Relaxed surfaces of SrMn2N4 (I422)

Miller indices refer to the conventional cell with roughly a = 6.2 Å, c = 4.8 Å. A slab's termination, or an adsorbate's site, needn't be the most stable one. Unless it was free, the lattice is the bulk crystal's, which may come from another functional.

A (112) slab (40 Mn, 80 N and 20 Sr atoms), relaxed in r2SCAN:
140
Lattice="9.1921 0 0 0 20.7505 0 0 0 26.0604" pbc="T T F"
Mn 0.812 0.746 8.169
Mn 0.83 5.763 8.219
Mn 0.813 11.127 8.165
Mn 0.826 16.146 8.215
N 1.753 2.211 8.319
N 1.756 12.591 8.318
N 1.773 7.321 8.386
N 1.765 17.705 8.384
N 8.379 0.702 8.712
N 8.458 5.773 8.714
N 8.381 11.082 8.707
N 8.454 16.15 8.712
N 5.704 1.12 8.854
N 5.713 6.197 8.899
N 5.704 11.49 8.851
N 5.709 16.573 8.899
Sr 4.762 3.712 9.32
Sr 4.882 8.885 9.322
N 1.863 10.215 9.27
Sr 4.76 14.086 9.311
Sr 4.883 19.268 9.325
N 1.862 20.588 9.277
N 1.968 5.003 9.439
N 1.966 15.386 9.432
Mn 7.041 1.381 9.67
Mn 7.035 6.476 9.737
Mn 7.04 11.756 9.666
Mn 7.032 16.853 9.736
Mn 2.275 1.464 9.821
Mn 2.295 6.63 9.823
Mn 2.277 11.84 9.819
Mn 2.291 17.012 9.819
N 7.124 3.038 10.224
N 7.12 13.414 10.218
N 7.151 8.194 10.26
N 7.149 18.57 10.26
N 3.735 1.873 10.818
N 3.73 7.126 10.8
N 3.737 12.251 10.815
N 3.726 17.507 10.796
Sr 0.062 9.66 10.989
Sr 0.06 20.037 10.994
N 1.186 1.952 11.119
N 1.139 7.127 11.094
N 1.188 12.326 11.117
N 1.136 17.504 11.093
Sr 0.144 4.51 11.178
Sr 0.144 14.886 11.172
N 6.986 11.133 11.347
N 6.983 0.756 11.351
N 7.028 5.893 11.468
N 7.027 16.269 11.467
Mn 7.01 2.436 11.917
Mn 7.037 7.594 11.935
Mn 7.009 12.812 11.912
Mn 7.034 17.969 11.934
Mn 2.593 2.427 11.988
Mn 2.533 7.627 11.971
Mn 2.595 12.803 11.985
Mn 2.531 18.004 11.97
N 2.647 4.136 12.401
N 2.582 9.312 12.431
N 2.645 14.512 12.399
N 2.58 19.688 12.433
N 5.73 2.985 13.032
N 8.27 2.983 13.034
Sr 4.828 5.577 13.003
N 5.767 8.172 13.03
N 8.283 8.172 13.03
N 5.73 13.359 13.029
N 8.27 13.361 13.027
Sr 4.826 15.951 12.998
N 5.764 18.547 13.03
N 8.28 18.547 13.03
Sr 4.826 0.393 13.063
Sr 4.828 10.768 13.058
N 2.582 7.033 13.63
N 2.58 17.407 13.627
N 2.645 1.832 13.662
N 2.647 12.208 13.659
Mn 2.595 3.542 14.075
Mn 7.009 3.532 14.148
Mn 2.533 8.717 14.089
Mn 7.037 8.75 14.126
Mn 2.593 13.918 14.073
Mn 7.01 13.909 14.143
Mn 2.531 19.09 14.09
Mn 7.034 19.125 14.126
N 7.027 0.076 14.593
N 7.028 10.451 14.592
N 6.986 5.212 14.713
N 6.983 15.588 14.71
Sr 0.144 1.459 14.889
N 1.188 4.018 14.943
Sr 0.144 11.835 14.883
N 1.186 14.392 14.941
N 1.139 9.217 14.966
N 1.136 19.59 14.968
Sr 0.062 6.684 15.071
Sr 0.06 17.058 15.066
N 3.737 4.093 15.245
N 3.735 14.472 15.242
N 3.73 9.218 15.261
N 3.726 19.587 15.265
N 7.12 2.93 15.842
N 7.151 8.151 15.8
N 7.124 13.306 15.837
N 7.149 18.525 15.8
Mn 2.277 4.504 16.242
Mn 2.295 9.714 16.237
Mn 2.275 14.88 16.239
Mn 2.291 20.082 16.241
Mn 7.035 9.868 16.324
Mn 7.032 20.242 16.325
Mn 7.04 4.588 16.394
Mn 7.041 14.963 16.39
N 1.966 0.958 16.628
N 1.968 11.341 16.621
Sr 4.76 2.259 16.75
Sr 4.882 7.459 16.738
Sr 4.762 12.632 16.74
Sr 4.883 17.826 16.735
N 1.863 6.129 16.79
N 1.862 16.507 16.784
N 5.704 4.855 17.209
N 5.713 10.147 17.162
N 5.704 15.225 17.207
N 5.709 20.522 17.161
N 8.454 0.194 17.348
N 8.458 10.571 17.346
N 8.379 15.642 17.348
N 8.381 5.262 17.353
N 1.756 3.753 17.743
N 1.773 9.023 17.675
N 1.753 14.133 17.741
N 1.765 19.389 17.676
Mn 0.826 0.198 17.846
Mn 0.83 10.581 17.842
Mn 0.813 5.217 17.895
Mn 0.812 15.598 17.892

A (111) slab (32 Mn, 64 N and 16 Sr atoms), relaxed in r2SCAN with the first 36 atoms held:
112
Lattice="9.1921 0 0 0 13.3078 0 0 0 28.6938" pbc="T T F"
N 2.298 5.349 11.957
N 6.894 12.003 11.957
N 5.624 1.327 12.685
N 8.164 1.327 12.685
N 1.028 7.981 12.685
N 3.568 7.981 12.685
N 6.894 3.958 13.413
N 2.298 10.612 13.413
Mn 2.298 2.198 13.517
Mn 6.894 2.198 13.517
Sr 0 5.468 13.463
Mn 2.298 8.852 13.517
Mn 6.894 8.852 13.517
Sr 4.596 12.122 13.463
N 2.298 0.449 13.604
N 6.894 7.103 13.604
N 1.007 3.066 14.347
N 3.59 3.066 14.347
N 5.603 9.72 14.347
N 8.186 9.72 14.347
N 2.298 5.683 15.09
N 6.894 12.337 15.09
Sr 0 0.665 15.231
Mn 2.298 3.935 15.176
Mn 6.894 3.935 15.176
Sr 4.596 7.319 15.231
Mn 2.298 10.589 15.176
Mn 6.894 10.589 15.176
N 6.894 2.174 15.281
N 2.298 8.828 15.281
N 5.624 4.806 16.009
N 8.164 4.806 16.009
N 1.028 11.46 16.009
N 3.568 11.46 16.009
N 2.298 0.784 16.736
N 6.894 7.438 16.736
N 0.866 9.406 7.791
Mn 2.51 3.543 8.501
N 6.515 5.614 8.546
Mn 7.005 10.209 8.544
N 2.428 1.961 8.643
N 1.843 12.152 8.581
N 6.783 8.656 8.661
Mn 5.393 4.24 8.827
Mn 0.858 10.62 8.786
Sr 4.526 0.37 8.945
Sr 9.104 7.158 8.876
N 5.722 11.247 9.106
N 1.134 4.502 9.194
N 3.771 4.551 9.386
N 8.335 10.992 9.387
N 6.998 0.473 10.042
N 2.359 7.14 10.059
Sr 0.076 2.09 10.231
N 6.289 3.679 10.235
Mn 2.348 5.365 10.159
Mn 6.784 5.376 10.22
Sr 4.613 8.674 10.223
Mn 2.175 11.989 10.236
Mn 7.001 12.008 10.163
N 1.704 10.352 10.374
N 8.205 6.162 11.044
N 5.584 6.331 11.1
N 3.579 12.788 11.051
N 0.97 12.987 11.102
Mn 6.902 0.458 11.83
N 2.334 2.199 11.763
Mn 2.295 7.105 11.839
N 6.942 8.857 11.766
Mn 2.331 0.445 11.864
Mn 6.95 7.104 11.862
Sr 4.549 3.99 12.09
Sr 9.13 10.642 12.129
Sr 4.603 2.119 16.545
Sr 0.017 8.743 16.536
N 2.345 3.896 16.906
Mn 2.371 5.655 16.858
Mn 6.905 5.69 16.862
N 6.951 10.548 16.9
Mn 2.303 12.335 16.864
Mn 6.976 12.315 16.853
N 1.024 6.41 17.617
N 5.649 13.065 17.674
N 8.231 13.28 17.656
N 3.621 6.566 17.751
N 6.585 2.444 18.322
N 1.887 9.028 18.441
Sr 4.636 10.65 18.415
Mn 6.867 0.784 18.496
Mn 2.471 0.746 18.555
Sr 0.029 4.057 18.648
N 7.023 5.676 18.644
Mn 2.219 7.373 18.557
Mn 7.016 7.448 18.563
N 2.425 12.253 18.633
N 3.91 1.468 18.865
N 8.482 8.326 18.925
N 1.495 1.479 19.702
N 6.013 8.23 19.716
N 6.933 10.906 19.686
N 2.547 4.053 19.757
Sr 4.727 5.573 19.917
Mn 0.721 8.703 19.908
Sr 9.162 12.34 19.926
Mn 7.45 9.462 20.035
Mn 3.121 2.623 20.075
N 6.895 0.689 20.16
Mn 6.393 2.502 20.154
N 1.783 7.2 20.173
N 4.855 3.043 20.697
N 7.56 3.378 20.695
N 9.019 9.726 20.993

A (101) slab (24 Mn, 48 N and 12 Sr atoms), relaxed in r2SCAN with the first 32 atoms held:
84
Lattice="6.4998 0 0 0 16.1738 0 0 0 26.9986" pbc="T T F"
Mn 0 0.252 11.567
Mn 3.25 4.293 11.564
Mn 0 8.339 11.567
Mn 3.25 12.38 11.564
N 0.913 1.7 11.989
N 4.148 5.732 11.998
N 0.913 9.787 11.989
N 4.148 13.819 11.998
N 5.587 0.232 13.076
N 2.352 4.288 13.067
N 5.587 8.319 13.076
N 2.352 12.375 13.067
Sr 3.25 1.636 13.438
Sr 3.25 9.723 13.438
Mn 0 1.681 13.498
Mn 3.25 5.727 13.501
Mn 0 9.768 13.498
Mn 3.25 13.813 13.501
Sr 0 5.771 13.561
Sr 0 13.858 13.561
N 5.602 3.12 13.932
N 2.337 7.175 13.923
N 5.602 11.206 13.932
N 2.337 15.262 13.923
N 0.898 1.676 15.001
N 4.163 5.707 15.009
N 0.898 9.763 15.001
N 4.163 13.794 15.009
Mn 0 3.114 15.434
Mn 3.25 7.156 15.431
Mn 0 11.201 15.434
Mn 3.25 15.243 15.431
Mn 5.427 5.147 7.975
Mn 5.427 13.235 7.976
N 4.874 3.535 8.334
N 4.874 11.622 8.334
N 0.466 5.892 8.455
N 0.466 13.979 8.454
N 4.557 6.299 8.866
N 4.556 14.386 8.866
N 2.737 1.806 9.169
N 2.737 9.893 9.169
Mn 3.592 3.087 9.519
Mn 3.592 11.174 9.519
Mn 6.047 6.901 9.625
Mn 6.047 14.988 9.624
Sr 2.566 7.125 9.747
Sr 2.565 15.212 9.747
Sr 0.362 2.979 9.887
Sr 0.362 11.066 9.887
N 5.789 0.536 10.022
N 2.494 4.421 9.995
N 5.789 8.623 10.022
N 2.494 12.508 9.995
N 4.312 2.957 11.152
N 0.457 6.71 11.209
N 4.312 11.043 11.152
N 0.457 14.797 11.209
N 3.707 0.698 15.79
N 1.062 4.451 15.847
N 3.707 8.785 15.79
N 1.062 12.537 15.846
N 5.744 2.986 17.003
N 2.54 6.871 16.977
N 5.744 11.073 17.003
N 2.539 14.958 16.977
Sr 3.612 4.428 17.111
Sr 3.612 12.515 17.111
Sr 5.815 0.282 17.252
Sr 5.815 8.369 17.252
Mn 2.797 0.507 17.374
Mn 2.797 8.593 17.374
Mn 0.342 4.32 17.48
Mn 0.342 12.407 17.48
N 5.987 5.601 17.83
N 5.986 13.688 17.83
N 1.306 1.108 18.133
N 1.307 9.195 18.133
N 3.716 1.515 18.544
N 3.716 9.602 18.544
N 1.624 3.872 18.664
N 1.624 11.96 18.664
Mn 2.177 2.26 19.023
Mn 2.177 10.347 19.024

A (211) slab (40 Mn, 80 N and 20 Sr atoms), relaxed in r2SCAN with the first 56 atoms held:
140
Lattice="11.6125 0 0 -3.6381 14.0713 0 0 0 28.2505" pbc="T T F"
Mn 2.17 2.062 11.842
Sr 4.098 5.563 11.802
Mn 9.966 5.579 11.841
Mn 6.157 9.098 11.842
Mn 2.341 12.615 11.841
Sr 8.085 12.599 11.802
Sr 8.038 2.078 11.881
Sr 0.413 9.114 11.881
N 3.676 1.186 12.114
N -0.145 4.723 12.12
N 7.663 8.222 12.114
N 3.842 11.758 12.12
N 0.669 1.259 12.251
N 8.46 4.768 12.268
N 4.656 8.295 12.251
N 0.835 11.804 12.268
N 5.661 3.38 12.676
N 1.857 6.907 12.659
N -1.964 10.415 12.676
N 5.844 13.942 12.659
N 2.654 3.453 12.813
N -1.151 6.952 12.807
N 6.641 10.489 12.813
N 2.837 13.988 12.807
Mn 4.16 2.577 13.085
Mn 0.351 6.095 13.086
Mn 8.147 9.612 13.085
Mn 4.338 13.131 13.086
Mn 6.157 3.093 14.33
Mn 2.341 6.61 14.329
Sr 8.085 6.594 14.29
Mn -1.468 10.129 14.33
Sr 0.46 13.63 14.29
Mn 6.328 13.646 14.329
Sr 0.413 3.109 14.369
Sr 4.4 10.145 14.369
N 7.663 2.217 14.602
N 3.842 5.753 14.608
N 0.038 9.253 14.602
N 7.829 12.789 14.608
N 4.656 2.29 14.739
N 8.643 9.326 14.739
N 0.835 5.799 14.756
N 4.822 12.834 14.756
N 1.857 0.902 15.147
N 5.844 7.938 15.147
N 9.648 4.411 15.164
N 2.023 11.446 15.164
N 10.462 0.947 15.295
N 6.641 4.484 15.301
N 2.837 7.983 15.295
N -0.984 11.519 15.301
Mn 0.351 0.091 15.574
Mn 8.147 3.608 15.573
Mn 4.338 7.126 15.574
Mn 0.522 10.643 15.573
N 9.285 2.069 7.756
N 1.66 9.104 7.756
Mn 7.842 2.051 8.607
Mn 0.217 9.086 8.607
Mn 9.871 1.155 9.212
Mn 2.246 8.189 9.212
Mn 5.997 4.271 9.326
Mn -1.628 11.307 9.326
N 8.167 0.707 9.642
Sr 4.054 0.988 9.639
N 7.57 3.457 9.617
Sr 0.163 4.56 9.627
N 0.541 7.742 9.642
Sr 8.041 8.023 9.639
N -0.055 10.492 9.617
Sr 4.15 11.595 9.627
N 11.241 0.077 9.662
N 4.619 3.598 9.707
N 3.616 7.112 9.662
N 8.607 10.633 9.707
N 1.724 2.275 10.141
N 6.508 5.803 10.097
N 9.533 5.786 10.12
N 5.711 9.31 10.141
N -1.117 12.838 10.097
N 1.908 12.822 10.12
N 10.433 2.46 10.253
N 2.808 9.495 10.253
Mn 0.216 1.453 10.562
Mn 8.001 4.963 10.551
Mn 4.203 8.489 10.562
Mn 0.376 11.998 10.551
Sr 7.756 0.502 16.536
Sr 0.127 7.536 16.534
Mn 10.18 4.028 16.788
Mn 2.555 11.064 16.788
Mn 2.349 0.607 16.853
Mn 6.336 7.643 16.854
N 0.123 3.235 17.031
Sr 4.169 4.174 16.987
N 7.932 6.915 17.044
N 4.11 10.272 17.031
Sr 8.156 11.21 16.988
N 0.306 13.949 17.044
N 8.653 3.238 17.19
N 4.84 6.768 17.241
N 1.028 10.274 17.19
N -2.786 13.803 17.241
N 1.796 5.701 17.716
N 5.784 12.737 17.716
N -1.076 5.392 17.802
N 2.911 12.429 17.801
N 2.683 1.842 18.069
N 5.575 2.251 18.109
Mn 0.528 4.647 18.08
N 6.669 8.878 18.07
N -2.053 9.289 18.114
Mn 4.516 11.683 18.079
Mn 4.272 1.103 18.273
Mn 8.258 8.139 18.275
N 7.691 0.674 18.958
N 0.067 7.713 18.955
Sr 0.183 1.557 19.118
Sr 4.168 8.593 19.117
Sr 8.464 4.924 19.227
Sr 0.841 11.96 19.227
Mn 6.312 1.409 19.548
N 3.667 4.909 19.546
Mn 2.265 5.582 19.509
N 7.653 11.945 19.547
Mn 6.252 12.619 19.509
Mn -1.314 8.443 19.55
N 4.857 0.353 19.73
N 0.869 4.313 19.668
N 8.843 7.388 19.731
N 4.856 11.35 19.668
N 9.578 2.673 19.867
N 1.951 9.709 19.869
Mn 8.654 1.441 20.253
Mn 1.028 8.475 20.253
N 9.856 0.026 20.357
N 2.229 7.06 20.357
N 7.057 2.067 20.919
N -0.566 9.094 20.925

A (111) slab (32 Mn, 64 N and 16 Sr atoms), relaxed in r2SCAN with the first 36 atoms held:
112
Lattice="9.1921 0 0 0 13.3078 0 0 0 28.6938" pbc="T T F"
N 2.298 3.319 11.942
N 6.894 9.973 11.942
N 1.007 5.936 12.685
N 3.59 5.936 12.685
N 5.603 12.59 12.685
N 8.186 12.59 12.685
N 6.894 1.9 13.428
N 2.298 8.553 13.428
Mn 2.298 0.151 13.515
Mn 6.894 0.151 13.515
Mn 2.298 6.805 13.515
Mn 6.894 6.805 13.515
Sr 0 3.535 13.569
N 6.894 5.044 13.619
Sr 4.596 10.189 13.569
N 2.298 11.698 13.619
N 1.028 1.022 14.347
N 3.568 1.022 14.347
N 5.624 7.676 14.347
N 8.164 7.676 14.347
N 2.298 3.654 15.075
Sr 4.596 5.163 15.125
N 6.894 10.308 15.075
Sr 0 11.817 15.125
Mn 2.298 1.893 15.179
Mn 6.894 1.893 15.179
Mn 2.298 8.547 15.179
Mn 6.894 8.547 15.179
N 6.894 0.145 15.265
N 2.298 6.799 15.265
N 5.603 2.762 16.009
N 8.186 2.762 16.009
N 1.007 9.416 16.009
N 3.59 9.416 16.009
N 6.894 5.379 16.752
N 2.298 12.033 16.752
N 4.699 1.624 7.822
N 7.337 0.668 7.889
N 2.261 0.322 8.349
Mn 2.99 1.725 8.342
N 1.97 3.168 8.299
Mn 6.328 1.761 8.391
N 1.52 10.458 8.44
N 7.005 3.46 8.469
Mn 7.007 8.155 8.502
N 7.152 6.575 8.57
Mn 0.643 8.975 8.615
Sr 9.129 4.857 8.763
Sr 0.016 12.529 9.131
N 8.211 9.304 9.234
N 5.632 8.943 9.39
Sr 4.555 12.853 9.787
N 1.636 8.369 9.929
N 3.512 1.913 10.035
Mn 2.504 3.35 10.039
Mn 6.784 3.291 10.148
Mn 2.153 10.081 10.083
N 6.844 11.713 10.113
N 6.195 1.668 10.208
N 2.362 5.273 10.177
Mn 6.829 9.944 10.167
Sr 4.638 6.721 10.324
N 5.624 4.364 10.928
N 8.161 3.99 11.064
N 3.504 10.849 11.051
N 0.945 10.932 11.093
N 2.364 0.126 11.738
Mn 2.299 5.026 11.832
Mn 6.968 5.059 11.835
N 6.994 6.835 11.755
Mn 2.259 11.707 11.876
Mn 6.922 11.717 11.861
Sr 9.159 8.44 11.951
Sr 4.599 2.201 12.273
Sr 0.003 6.497 16.421
Sr 4.563 0.258 16.743
Mn 2.326 10.289 16.833
Mn 6.855 10.299 16.817
N 2.398 1.863 16.938
Mn 2.372 3.639 16.859
Mn 6.895 3.672 16.862
N 6.96 8.572 16.956
N 3.564 4.708 17.63
N 5.541 11.074 17.601
N 8.1 11.157 17.642
N 1.028 4.334 17.766
Sr 0.041 1.977 18.37
N 6.958 3.425 18.517
Mn 2.188 5.407 18.546
N 1.599 7.03 18.486
Mn 2.233 12.062 18.527
N 2.248 10.293 18.581
Mn 6.749 11.925 18.611
Mn 7.1 5.348 18.655
N 8.108 6.785 18.659
N 6.233 0.329 18.765
Sr 9.151 9.153 18.907
N 1.036 13.063 19.304
N 3.615 12.703 19.459
Sr 4.612 9.477 19.563
Sr 4.533 3.841 19.931
N 2.556 2.124 20.124
Mn 5.239 13.031 20.078
Mn 2.411 0.543 20.191
N 2.409 5.238 20.225
Mn 1.732 6.937 20.303
N 6.858 8.376 20.345
N 6.116 11.549 20.254
N 6.566 5.531 20.395
Mn 7.586 6.973 20.352
N 2.741 8.03 20.805
N 0.103 7.074 20.872
